Relaxed structures from a DFT study of these cases:
- Al in place of one Ti atom in the top plane of the Ti(0001) surface
- Al in place of one Ti atom 2.2 Å below the Ti(0001) surface
- Al in place of one Ti atom 4.5 Å below the Ti(0001) surface

They can include metastable forms, forms that only their symmetry keeps from distorting, and reference structures, such as a clean host or a free molecule. Many lattices were held, and may come from another functional. Learned potentials proposed many of the starting structures, and made any amorphous part.

A slab (42 Ti atoms), relaxed in rev-vdW-DF2 with the first 14 atoms held:
42
Lattice="7.7096 0 0 -3.8548 6.6767 0 0 0 25" pbc="T T F"
Ti 6.058 0.318 5.5
Ti 1.101 1.272 5.5
Ti 3.855 2.225 5.5
Ti -1.101 3.179 5.5
Ti 1.652 4.133 5.5
Ti 4.405 5.087 5.5
Ti -0.551 6.041 5.5
Ti 4.406 0.636 7.805
Ti -0.551 1.59 7.805
Ti 2.203 2.543 7.805
Ti 4.956 3.497 7.805
Ti 0 4.451 7.805
Ti 2.753 5.405 7.805
Ti -2.203 6.359 7.805
Ti 6.059 0.319 10.143
Ti 1.102 1.273 10.143
Ti 3.855 2.227 10.143
Ti -1.1 3.181 10.143
Ti 1.653 4.134 10.143
Ti 4.406 5.089 10.143
Ti -0.55 6.042 10.144
Ti 4.409 0.637 12.435
Ti -0.547 1.59 12.435
Ti 2.206 2.545 12.435
Ti 4.96 3.498 12.434
Ti 0.003 4.452 12.435
Ti 2.756 5.406 12.434
Ti -2.2 6.36 12.435
Ti 6.061 0.322 14.795
Ti 1.105 1.275 14.796
Ti 3.858 2.229 14.795
Ti -1.098 3.183 14.796
Ti 1.655 4.137 14.797
Ti 4.409 5.09 14.793
Ti -0.547 6.044 14.795
Ti 4.409 0.638 16.951
Ti -0.547 1.592 16.953
Ti 2.206 2.545 16.953
Ti 4.959 3.501 16.951
Ti 0.003 4.453 16.953
Ti 2.758 5.408 16.952
Ti -2.201 6.36 16.952

A slab (1 Al and 41 Ti atoms), relaxed in rev-vdW-DF2 with the first 14 atoms held:
42
Lattice="7.7096 0 0 -3.8548 6.6767 0 0 0 25" pbc="T T F"
Ti 6.058 0.318 5.5
Ti 1.101 1.272 5.5
Ti 3.855 2.225 5.5
Ti -1.101 3.179 5.5
Ti 1.652 4.133 5.5
Ti 4.405 5.087 5.5
Ti -0.551 6.041 5.5
Ti 4.406 0.636 7.805
Ti -0.551 1.59 7.805
Ti 2.203 2.543 7.805
Ti 4.956 3.497 7.805
Ti 0 4.451 7.805
Ti 2.753 5.405 7.805
Ti -2.203 6.359 7.805
Ti 1.104 1.278 10.136
Ti 3.861 2.218 10.136
Ti -1.101 3.178 10.127
Ti -0.559 6.037 10.136
Ti 6.059 0.302 10.152
Ti 1.665 4.139 10.151
Ti 4.393 5.092 10.151
Ti 4.412 0.623 12.42
Ti -0.566 1.582 12.417
Ti 2.208 2.55 12.421
Ti 4.96 3.51 12.417
Ti 0.012 4.437 12.416
Ti -2.214 6.355 12.421
Ti 2.754 5.402 12.518
Ti 1.105 1.284 14.742
Ti 3.869 2.209 14.742
Ti -0.568 6.029 14.741
Ti 6.074 0.297 14.817
Ti -1.101 3.175 14.756
Ti 1.657 4.151 14.817
Ti 4.382 5.076 14.817
Ti 4.412 0.588 16.92
Ti -0.52 1.556 16.918
Ti 2.235 2.564 16.92
Ti 4.917 3.478 16.919
Ti 0.009 4.486 16.919
Ti -2.241 6.367 16.92
Al 2.753 5.399 17.185

A slab (1 Al and 41 Ti atoms), relaxed in rev-vdW-DF2 with the first 14 atoms held:
42
Lattice="7.7096 0 0 -3.8548 6.6767 0 0 0 25" pbc="T T F"
Ti 6.058 0.318 5.5
Ti 1.101 1.272 5.5
Ti 3.855 2.225 5.5
Ti -1.101 3.179 5.5
Ti 1.652 4.133 5.5
Ti 4.405 5.087 5.5
Ti -0.551 6.041 5.5
Ti 4.406 0.636 7.805
Ti -0.551 1.59 7.805
Ti 2.203 2.543 7.805
Ti 4.956 3.497 7.805
Ti 0 4.451 7.805
Ti 2.753 5.405 7.805
Ti -2.203 6.359 7.805
Ti 3.846 2.22 10.139
Ti 1.652 4.146 10.138
Ti 4.416 5.083 10.138
Ti -0.55 6.042 10.146
Ti 6.058 0.33 10.154
Ti 1.093 1.267 10.154
Ti -1.091 3.174 10.153
Ti 4.379 0.626 12.423
Ti -0.549 1.591 12.446
Ti 2.188 2.577 12.416
Ti 4.937 3.469 12.416
Ti 0.006 4.481 12.424
Ti 2.791 5.402 12.416
Ti -2.179 6.34 12.424
Al -0.548 6.043 14.689
Ti 6.027 0.278 14.782
Ti 1.156 1.265 14.782
Ti 3.847 2.199 14.811
Ti -1.119 3.231 14.783
Ti 1.633 4.159 14.811
Ti 4.438 5.094 14.811
Ti 4.36 0.548 16.931
Ti -0.549 1.591 16.865
Ti -0.052 4.539 16.932
Ti -2.101 6.363 16.931
Ti 2.186 2.566 16.968
Ti 4.95 3.473 16.97
Ti 2.78 5.41 16.969

A slab (1 Al and 41 Ti atoms), relaxed in rev-vdW-DF2 with the first 14 atoms held:
42
Lattice="7.7096 0 0 -3.8548 6.6767 0 0 0 25" pbc="T T F"
Ti 6.058 0.318 5.5
Ti 1.101 1.272 5.5
Ti 3.855 2.225 5.5
Ti -1.101 3.179 5.5
Ti 1.652 4.133 5.5
Ti 4.405 5.087 5.5
Ti -0.551 6.041 5.5
Ti 4.406 0.636 7.805
Ti -0.551 1.59 7.805
Ti 2.203 2.543 7.805
Ti 4.956 3.497 7.805
Ti 0 4.451 7.805
Ti 2.753 5.405 7.805
Ti -2.203 6.359 7.805
Ti 3.812 2.221 10.126
Ti 1.67 4.169 10.126
Ti 4.428 5.05 10.127
Ti -0.552 6.04 10.135
Ti 6.084 0.343 10.157
Ti 1.062 1.281 10.157
Ti -1.093 3.139 10.158
Ti 4.409 0.659 12.411
Ti 2.16 2.563 12.427
Ti 4.955 3.447 12.428
Ti 0.019 4.43 12.411
Ti 2.793 5.425 12.427
Ti -2.23 6.346 12.411
Al -0.552 1.586 12.461
Ti -0.553 6.033 14.749
Ti 6.08 0.352 14.773
Ti 1.052 1.266 14.773
Ti 3.789 2.211 14.8
Ti -1.08 3.131 14.773
Ti 1.675 4.186 14.799
Ti 4.442 5.028 14.8
Ti 4.408 0.604 16.921
Ti 2.161 2.551 16.934
Ti 4.962 3.447 16.935
Ti -0.025 4.449 16.922
Ti 2.782 5.424 16.935
Ti -2.188 6.367 16.921
Ti -0.553 1.581 16.982
